Relaxed crystal structures

ZnMnO2 (Pna21), relaxed in r2SCAN:
{"group": "Pna2_1", "cell": {"a": 5.648, "b": 6.603, "c": 5.319}, "sites": [["Zn", "4a", 0.0793, 0.1248, 0], ["Mn", "4a", 0.0809, 0.6251, 0.0004], ["O", "4a", 0.0794, 0.1192, 0.3713], ["O", "4a", 0.0892, 0.6309, 0.3836]]}

ZnV2O4 (Fd-3m), relaxed in r2SCAN:
{"group": "Fd-3m", "origin": 2, "cell": {"a": 8.357}, "sites": [["Zn", "8a", 0.125, 0.125, 0.125], ["V", "16d", 0.5, 0.5, 0.5], ["O", "32e", 0.2595, 0.2595, 0.2595]]}

Ba3ZnO (Pnma), relaxed in r2SCAN:
{"group": "Pnma", "cell": {"a": 7.871, "b": 10.636, "c": 7.679}, "sites": [["Ba", "4c", 0.4904, 0.25, 0.0784], ["Ba", "8d", 0.2706, 0.0385, 0.7243], ["Zn", "4c", 0.0293, 0.25, 0.9895], ["O", "4b", 0, 0, 0.5]]}

ZnTi2O4 (P41212), relaxed in r2SCAN:
{"group": "P4_12_12", "cell": {"a": 5.99, "c": 8.462}, "sites": [["Zn", "4a", 0.7467, 0.7467, 0], ["Ti", "8b", 0.9937, 0.251, 0.871], ["O", "8b", 0.4871, 0.2458, 0.1172], ["O", "8b", 0.2449, 0.019, 0.8851]]}

Zn11VO12 (R3), relaxed in r2SCAN:
{"group": "R3", "cell": {"a": 5.634, "c": 31.432}, "sites": [["V", "3a", 0, 0, -0.0004], ["Zn", "3a", 0, 0, 0.1667], ["Zn", "3a", 0, 0, 0.3335], ["Zn", "3a", 0, 0, 0.4996], ["Zn", "3a", 0, 0, 0.6668], ["Zn", "3a", 0, 0, 0.8331], ["Zn", "9b", 0.3371, 0.0001, 0.084], ["Zn", "9b", 0.3326, -0.0011, 0.2481], ["O", "3a", 0, 0, 0.0604], ["O", "3a", 0, 0, 0.2304], ["O", "3a", 0, 0, 0.3959], ["O", "3a", 0, 0, 0.5634], ["O", "3a", 0, 0, 0.7292], ["O", "3a", 0, 0, 0.8969], ["O", "9b", 0.3326, 0.0002, 0.1464], ["O", "9b", 0.3434, 0.01, 0.3135]]}

Zn13VO14 (P3), relaxed in r2SCAN:
{"group": "P3", "cell": {"a": 8.592, "c": 5.244}, "sites": [["V", "1a", 0, 0, 0.0025], ["Zn", "3d", 0.2891, 0.8571, 0.0029], ["Zn", "3d", 0.7132, 0.1461, 0.0024], ["Zn", "1b", "1/3", "2/3", 0.4993], ["Zn", "3d", 0.1944, 0.2427, 0.4998], ["Zn", "3d", 0.4765, 0.0952, 0.5007], ["O", "1a", 0, 0, 0.3709], ["O", "3d", 0.2848, 0.8572, 0.38], ["O", "3d", 0.715, 0.1427, 0.3798], ["O", "1b", "1/3", "2/3", 0.8783], ["O", "3d", 0.1838, 0.2294, 0.8839], ["O", "3d", 0.4759, 0.0943, 0.8794]]}

Zn13TiO14 (P1), relaxed in r2SCAN:
{"group": "P1", "cell": {"a": 8.618, "b": 8.654, "c": 6.168, "alpha": 113.87, "beta": 59.89, "gamma": 120.32}, "sites": [["Ti", "1a", 0.008, -0.007, -0.0222], ["Zn", "1a", 0.29, 0.8596, 0.0124], ["Zn", "1a", 0.5696, 0.7137, 0.0008], ["Zn", "1a", 0.8512, 0.5625, 0.0017], ["Zn", "1a", 0.1417, 0.4338, 0.0022], ["Zn", "1a", 0.4318, 0.2891, -0.002], ["Zn", "1a", 0.7108, 0.1467, 0.0042], ["Zn", "1a", 0.048, 0.3079, 0.4968], ["Zn", "1a", 0.3397, 0.1716, 0.492], ["Zn", "1a", 0.6178, 0.0238, 0.5013], ["Zn", "1a", 0.9024, 0.8771, 0.4933], ["Zn", "1a", 0.1935, 0.7335, 0.4964], ["Zn", "1a", 0.4751, 0.5951, 0.4997], ["Zn", "1a", 0.7629, 0.4536, 0.5003], ["O", "1a", 0.8966, 0.0482, 0.3581], ["O", "1a", 0.1732, 0.9123, 0.3968], ["O", "1a", 0.4646, 0.7689, 0.3797], ["O", "1a", 0.7472, 0.6239, 0.38], ["O", "1a", 0.0343, 0.4815, 0.3813], ["O", "1a", 0.3199, 0.3394, 0.3768], ["O", "1a", 0.607, 0.1972, 0.3821], ["O", "1a", 0.2192, 0.2202, 0.8798], ["O", "1a", 0.8012, 0.9413, 0.8781], ["O", "1a", 0.0803, 0.7935, 0.8915], ["O", "1a", 0.5084, 0.0788, 0.881], ["O", "1a", 0.3681, 0.6517, 0.8811], ["O", "1a", 0.6537, 0.5097, 0.88], ["O", "1a", 0.9395, 0.3617, 0.8756]]}

Zn13CrO14 (P1), relaxed in PBEsol:
{"group": "P1", "cell": {"a": 8.488, "b": 8.657, "c": 6.143, "alpha": 113.59, "beta": 59.9, "gamma": 119.85}, "sites": [["Cr", "1a", 0.0176, 0.0006, -0.0153], ["Zn", "1a", 0.2859, 0.8595, 0.0058], ["Zn", "1a", 0.574, 0.7158, -0.0013], ["Zn", "1a", 0.8483, 0.5611, 0.0021], ["Zn", "1a", 0.1417, 0.4375, 0.0024], ["Zn", "1a", 0.429, 0.286, -0.0001], ["Zn", "1a", 0.7145, 0.1395, -0.0007], ["Zn", "1a", 0.0476, 0.3097, 0.4976], ["Zn", "1a", 0.3353, 0.17, 0.4977], ["Zn", "1a", 0.6219, 0.0231, 0.4964], ["Zn", "1a", 0.9035, 0.8771, 0.4939], ["Zn", "1a", 0.1904, 0.7354, 0.5], ["Zn", "1a", 0.4745, 0.596, 0.5009], ["Zn", "1a", 0.7598, 0.451, 0.5003], ["O", "1a", 0.9049, 0.0513, 0.3563], ["O", "1a", 0.179, 0.9135, 0.388], ["O", "1a", 0.4662, 0.77, 0.379], ["O", "1a", 0.749, 0.6244, 0.3806], ["O", "1a", 0.0356, 0.4836, 0.3811], ["O", "1a", 0.3226, 0.3411, 0.379], ["O", "1a", 0.6082, 0.1958, 0.3791], ["O", "1a", 0.2183, 0.2276, 0.8849], ["O", "1a", 0.8073, 0.9364, 0.8759], ["O", "1a", 0.0704, 0.7841, 0.888], ["O", "1a", 0.5094, 0.077, 0.877], ["O", "1a", 0.3679, 0.6544, 0.8811], ["O", "1a", 0.6482, 0.5051, 0.8795], ["O", "1a", 0.9356, 0.3584, 0.8757]]}

Zn13AlO14 (P3), relaxed in r2SCAN:
{"group": "P3", "cell": {"a": 8.549, "c": 5.221}, "sites": [["Al", "1a", 0, 0, 0.0011], ["Zn", "3d", 0.2852, 0.8566, 0.0025], ["Zn", "3d", 0.7174, 0.1461, 0.0017], ["Zn", "1b", "1/3", "2/3", 0.4999], ["Zn", "3d", 0.1905, 0.2374, 0.5], ["Zn", "3d", 0.4775, 0.0943, 0.5005], ["O", "1a", 0, 0, 0.344], ["O", "3d", 0.2827, 0.8564, 0.3811], ["O", "3d", 0.7168, 0.1428, 0.3805], ["O", "1b", "1/3", "2/3", 0.8805], ["O", "3d", 0.1726, 0.2148, 0.8862], ["O", "3d", 0.478, 0.0928, 0.8803]]}

Ba3ZnO (Cmcm), relaxed in r2SCAN:
{"group": "Cmcm", "cell": {"a": 4.22, "b": 14.627, "c": 10.571}, "sites": [["Ba", "4c", 0, 0.9479, 0.25], ["Ba", "8f", 0, 0.6231, 0.0499], ["Zn", "4c", 0, 0.2492, 0.25], ["O", "4a", 0, 0, 0]]}

Ba3ZnO (I4/mcm), relaxed in r2SCAN:
{"group": "I4/mcm", "cell": {"a": 7.669, "c": 10.894}, "sites": [["Ba", "4a", 0, 0, 0.25], ["Ba", "8h", 0.1966, 0.6966, 0], ["Zn", "4b", 0, 0.5, 0.25], ["O", "4c", 0, 0, 0]]}
